Relaxed point defects in Co14Ni (P42/mnm)

Each is one defect in a periodic cell, named by the atoms that it adds and removes. Nearby atoms may have rearranged, and its site needn't be the most stable one. Unless it was free, the lattice is the bulk crystal's, which may come from another functional.

One interstitial N atom (Co84NNi6, net moment 159.7 μB), relaxed in r2SCAN with the lattice free:
91
Lattice="8.5352 -0.0125 -0.055 -0.0125 8.551 -0.0216 -0.0871 -0.0343 13.5094" pbc="T T T"
Co 6.329 0.605 -0.03
Co 5.123 5.132 -0.026
Co 8.056 2.304 0.078
Co 2.703 5.84 1.046
Co 1.612 1.419 1.127
Co 5.789 2.724 1.109
N 0.227 3.857 1.111
Co 6.973 7.007 1.064
Co 1.897 3.668 2.109
Co 5.381 0.297 2.204
Co 7.674 0.8 2.159
Co 3.658 1.999 2.234
Ni 4.163 4.258 2.214
Co 6.404 4.847 2.212
Co 0.201 5.44 2.248
Co 4.756 6.518 2.197
Co 0.795 7.694 2.208
Co 3.081 8.207 2.235
Co 8.007 3.066 2.562
Co 2.594 5.774 3.318
Co 6.9 6.958 3.309
Co 1.496 1.566 3.375
Co 5.7 2.704 3.384
Co 3.332 3.401 4.446
Co 5.024 5.087 4.441
Co 4.505 7.37 4.448
Ni 8.459 8.508 4.38
Co 6.209 0.533 4.46
Co 3.883 1.108 4.491
Co 1.062 3.928 4.47
Co 7.298 4.555 4.475
Co 0.48 6.267 4.514
Co 2.174 7.944 4.456
Co 7.885 2.168 4.638
Co 1.485 1.49 5.635
Co 5.739 2.695 5.607
Co 2.672 5.795 5.557
Co 6.913 6.983 5.573
Co 5.359 0.29 6.726
Co 7.64 0.784 6.737
Co 3.646 1.99 6.72
Co 8.156 3.117 6.739
Co 1.956 3.676 6.71
Ni 4.208 4.25 6.684
Co 6.456 4.827 6.727
Co 0.258 5.401 6.716
Co 4.77 6.509 6.698
Co 0.772 7.699 6.726
Co 3.061 8.203 6.702
Co 2.661 5.795 7.816
Co 6.934 6.972 7.81
Co 1.495 1.523 7.865
Co 5.748 2.708 7.861
Co 7.922 2.222 8.945
Co 3.406 3.401 8.924
Co 1.082 3.951 8.928
Co 4.534 7.383 8.94
Co 2.197 7.947 8.947
Ni -0.047 -0.02 9.021
Co 6.231 0.542 8.972
Co 3.901 1.118 8.974
Co 7.338 4.554 8.952
Co 5.045 5.095 8.954
Co 0.509 6.278 8.96
Co 2.702 5.799 10.047
Co 1.508 1.498 10.119
Co 5.769 2.692 10.097
Co 6.947 6.984 10.07
Co 2.028 3.66 11.027
Co 5.383 0.285 11.236
Co 7.66 0.836 11.216
Co 3.681 1.985 11.242
Co 8.185 3.098 11.208
Ni 4.245 4.242 11.242
Co 6.486 4.832 11.156
Co 0.297 5.406 11.2
Co 4.788 6.51 11.18
Co 0.784 7.698 11.226
Co 3.077 8.221 11.172
Co 2.692 5.843 12.299
Co 6.924 6.971 12.308
Co 1.507 1.548 12.359
Co 5.835 2.711 12.363
Co 1.204 4.024 13.112
Co 7.321 4.619 13.409
Co 4.529 7.384 13.441
Co 2.203 7.949 13.424
Ni -0.062 -0.002 13.472
Co 3.903 1.118 13.479
Co 3.396 3.399 13.472
Co 0.496 6.321 13.463
